Relaxed structures: Pm-3m ScAl3(100) on Pnma CaSnO3(010)

2 cells of ScAl3(100) on 1 of CaSnO3(010), with [01-1] along [001]; the film is strained by −1.5% and −4.5% in the plane and +1.9% along its normal. The learned potential PET-MAD placed the film on the substrate, for up to three pairs of terminations. DFT then relaxed up to 6 Å on each side of the interface, with the rest of the substrate held and the rest of the film rigid, and the same atoms of each slab alone.

The interface (18 Al, 10 Ca, 30 O, 6 Sc and 10 Sn atoms), relaxed in r2SCAN+rVV10:
74
Lattice="5.5101 0 0 0 5.6828 0 0 0 44.8" pbc="T T F"
O 3.226 2.615 7.146
O 5.038 5.455 7.147
Ca 2.883 0.353 7.335
Ca 5.385 3.196 7.336
O 1.038 1.751 8.711
O 1.718 4.591 8.712
Sn 0.018 0.011 9.104
Sn 2.738 2.852 9.103
O 3.804 1.102 9.524
O 4.463 3.944 9.524
O 0.571 0.222 11.078
Ca 5.439 2.531 11.092
O 2.184 3.063 11.078
Ca 2.826 5.372 11.092
O 3.842 1.141 12.621
O 4.423 3.982 12.621
Sn 0 0 13.046
Sn 2.755 2.841 13.046
O 1.087 1.7 13.472
O 1.668 4.542 13.472
Ca 2.678 0.306 15.017
O 3.325 2.624 15.017
Ca 0.077 3.147 15.017
O 4.94 5.465 15.017
O 1.087 1.7 16.563
O 1.668 4.542 16.563
Sn 0 0 16.989
Sn 2.755 2.841 16.989
O 3.842 1.141 17.414
O 4.423 3.982 17.414
O 0.57 0.218 18.96
Ca 5.433 2.535 18.96
O 2.185 3.059 18.96
Ca 2.832 5.377 18.96
O 3.838 1.142 20.53
O 4.43 3.979 20.527
Sn 5.508 0.015 20.938
Sn 2.758 2.845 20.93
O 1.077 1.725 21.254
O 1.677 4.558 21.289
Ca 0.059 3.184 22.733
Ca 2.689 0.274 22.857
O 4.887 5.432 22.937
O 3.371 2.627 22.952
O 1.077 1.645 24.041
O 1.539 4.45 24.162
Sn 2.521 2.782 24.825
Sn 0.106 0.081 24.88
O 3.637 0.813 25.322
O 5.003 3.878 26.021
Al 3.606 0.837 27.13
Al 0.836 3.634 27.238
Al 3.649 3.658 27.241
Al 0.851 0.808 27.387
Al 2.251 2.214 29.262
Sc 2.266 5.043 29.305
Al 5.012 5.051 29.277
Sc 4.988 2.217 29.366
Al 0.88 0.787 31.376
Al 3.632 0.782 31.365
Al 0.878 3.639 31.374
Al 3.629 3.637 31.382
Al 2.259 2.211 33.428
Sc 5.013 2.211 33.437
Sc 2.258 5.053 33.437
Al 5.014 5.052 33.428
Al 0.879 0.794 35.535
Al 3.632 0.795 35.534
Al 0.877 3.637 35.534
Al 3.634 3.635 35.535
Al 2.253 2.215 37.585
Sc 5.007 2.214 37.591
Sc 2.252 5.055 37.591
Al 5.008 5.056 37.585

The strained slab of Pm-3m ScAl3(100) alone (18 Al and 6 Sc atoms), relaxed in r2SCAN+rVV10:
24
Lattice="5.5101 0 0 0 5.6828 0 0 0 24" pbc="T T F"
Al 0.889 0.757 6.822
Al 3.644 0.756 6.823
Al 0.888 3.598 6.823
Al 3.644 3.598 6.822
Al 2.266 2.177 8.892
Sc 5.021 2.177 8.931
Sc 2.266 5.018 8.931
Al 5.021 5.019 8.892
Al 0.889 0.756 10.995
Al 3.644 0.757 10.996
Al 0.889 3.598 10.996
Al 3.644 3.598 10.995
Al 2.267 2.177 13.06
Sc 5.021 2.177 13.069
Sc 2.266 5.019 13.069
Al 5.022 5.018 13.06
Al 0.887 0.76 15.167
Al 3.641 0.761 15.166
Al 0.886 3.603 15.166
Al 3.642 3.601 15.167
Al 2.261 2.181 17.217
Sc 5.015 2.18 17.222
Sc 2.26 5.021 17.222
Al 5.016 5.022 17.217

The interface (18 Al, 10 Ca, 30 O, 6 Sc and 10 Sn atoms), relaxed in r2SCAN+rVV10:
74
Lattice="5.5101 0 0 0 5.6828 0 0 0 44.8" pbc="T T F"
O 3.226 2.615 7.091
O 5.038 5.455 7.093
Ca 2.883 0.353 7.281
Ca 5.385 3.196 7.281
O 1.038 1.751 8.657
O 1.718 4.591 8.658
Sn 0.018 0.011 9.049
Sn 2.738 2.852 9.048
O 3.804 1.102 9.47
O 4.463 3.944 9.47
O 0.571 0.222 11.023
Ca 5.439 2.531 11.037
O 2.184 3.063 11.023
Ca 2.826 5.372 11.037
O 3.842 1.141 12.566
O 4.423 3.982 12.566
Sn 0 0 12.992
Sn 2.755 2.841 12.992
O 1.087 1.7 13.417
O 1.668 4.542 13.417
Ca 2.678 0.306 14.963
O 3.325 2.624 14.963
Ca 0.077 3.147 14.963
O 4.94 5.465 14.963
O 1.087 1.7 16.509
O 1.668 4.542 16.509
Sn 0 0 16.934
Sn 2.755 2.841 16.934
O 3.842 1.141 17.36
O 4.423 3.982 17.36
O 0.57 0.218 18.906
Ca 5.433 2.535 18.906
O 2.185 3.059 18.906
Ca 2.832 5.377 18.906
O 3.846 1.139 20.474
O 4.451 3.968 20.508
Sn 0.019 0.01 20.888
Sn 2.759 2.856 20.88
O 1.711 4.58 21.177
O 1.1 1.715 21.302
Ca 2.767 0.332 22.647
Ca 0.041 3.164 22.794
O 3.332 2.563 22.903
O 4.957 5.492 22.903
O 1.753 4.569 23.97
O 0.936 1.814 24.432
Sn 2.686 2.975 24.834
Sn 0.258 5.591 24.865
O 4.595 3.85 25.259
O 3.847 1.168 25.892
Sc 0.21 2.412 26.503
Sc 3.522 4.925 27.041
Al 3.131 2.02 27.421
Al 0.762 5.139 27.534
Al 4.76 3.507 29.215
Al 4.78 0.749 29.278
Al 1.995 3.547 29.303
Al 2.032 0.725 29.367
Sc 0.633 2.144 31.399
Al 3.4 2.121 31.405
Sc 3.418 4.949 31.405
Al 0.652 4.975 31.39
Al 2.026 0.705 33.469
Al 4.779 0.706 33.47
Al 2.024 3.547 33.47
Al 4.781 3.546 33.469
Sc 0.646 2.125 35.522
Sc 3.401 4.967 35.522
Al 3.402 2.125 35.591
Al 0.647 4.966 35.591
Al 2.025 0.708 37.687
Al 4.781 0.708 37.683
Al 2.026 3.549 37.683
Al 4.78 3.55 37.687

The strained slab of Pm-3m ScAl3(100) alone (18 Al and 6 Sc atoms), relaxed in r2SCAN+rVV10:
24
Lattice="5.5101 0 0 0 5.6828 0 0 0 24" pbc="T T F"
Sc 0.659 2.143 6.723
Sc 3.414 4.985 6.723
Al 3.414 2.143 6.901
Al 0.659 4.984 6.901
Al 2.037 0.722 8.841
Al 4.792 0.722 8.841
Al 2.037 3.564 8.841
Al 4.792 3.564 8.841
Sc 0.659 2.143 10.931
Al 3.414 2.143 10.947
Al 0.659 4.984 10.947
Sc 3.414 4.984 10.931
Al 2.038 0.721 13.003
Al 4.791 0.723 13.004
Al 2.036 3.564 13.004
Al 4.793 3.563 13.003
Sc 0.658 2.142 15.056
Al 3.413 2.142 15.126
Al 0.658 4.983 15.126
Sc 3.413 4.984 15.056
Al 2.037 0.725 17.222
Al 4.793 0.725 17.217
Al 2.038 3.566 17.217
Al 4.792 3.567 17.222

The interface (18 Al, 10 Ca, 30 O, 6 Sc and 10 Sn atoms), relaxed in r2SCAN+rVV10:
74
Lattice="5.5101 0 0 0 5.6828 0 0 0 44.8" pbc="T T F"
O 3.768 1.106 6.849
O 4.495 3.949 6.848
Sn 5.419 0.029 7.26
Sn 2.847 2.871 7.259
O 1.173 1.613 7.598
O 1.582 4.454 7.599
Ca 2.654 0.288 9.131
Ca 0.101 3.129 9.131
O 3.332 2.624 9.213
O 4.933 5.465 9.214
O 1.091 1.69 10.717
O 1.663 4.531 10.719
Sn 2.755 2.835 11.172
Sn 0 5.676 11.173
O 3.842 1.141 11.596
O 4.423 3.982 11.596
O 0.57 0.218 13.142
Ca 5.433 2.535 13.142
O 2.185 3.059 13.142
Ca 2.832 5.377 13.142
O 3.842 1.141 14.687
O 4.423 3.982 14.687
Sn 0 0 15.113
Sn 2.755 2.841 15.113
O 1.087 1.7 15.538
O 1.668 4.542 15.538
Ca 2.678 0.306 17.084
O 3.325 2.624 17.084
Ca 0.077 3.147 17.084
O 4.94 5.465 17.084
O 1.087 1.7 18.63
O 1.668 4.542 18.63
Sn 0 0 19.055
Sn 2.755 2.841 19.055
O 3.842 1.141 19.481
O 4.423 3.982 19.481
O 0.562 0.215 21.04
Ca 5.439 2.534 20.98
O 2.193 3.057 21.04
Ca 2.826 5.376 20.98
O 3.825 1.101 22.65
O 4.44 3.942 22.651
Sn 2.73 2.832 23.009
Sn 0.025 5.673 23.009
O 1.094 1.675 23.419
O 1.661 4.517 23.419
Ca 2.823 0.278 24.747
Ca 5.442 3.119 24.747
O 3.163 2.652 25.059
O 5.102 5.494 25.059
Sc 2.829 2.8 27.108
Sc 5.437 5.641 27.107
Al 0.066 2.792 27.73
Al 2.689 5.633 27.73
Al 4.132 1.378 29.519
Al 4.133 4.219 29.519
Al 1.379 1.377 29.553
Al 1.377 4.218 29.553
Al 0.005 2.798 31.661
Sc 2.764 2.798 31.656
Al 2.75 5.639 31.661
Sc 5.502 5.64 31.656
Al 1.377 1.378 33.722
Al 4.134 1.376 33.721
Al 1.379 4.218 33.721
Al 4.132 4.219 33.722
Sc 2.754 2.797 35.774
Al 5.509 2.797 35.843
Al 2.754 5.638 35.843
Sc 5.509 5.638 35.774
Al 1.379 1.379 37.934
Al 4.133 1.38 37.939
Al 1.378 4.222 37.939
Al 4.134 4.221 37.934
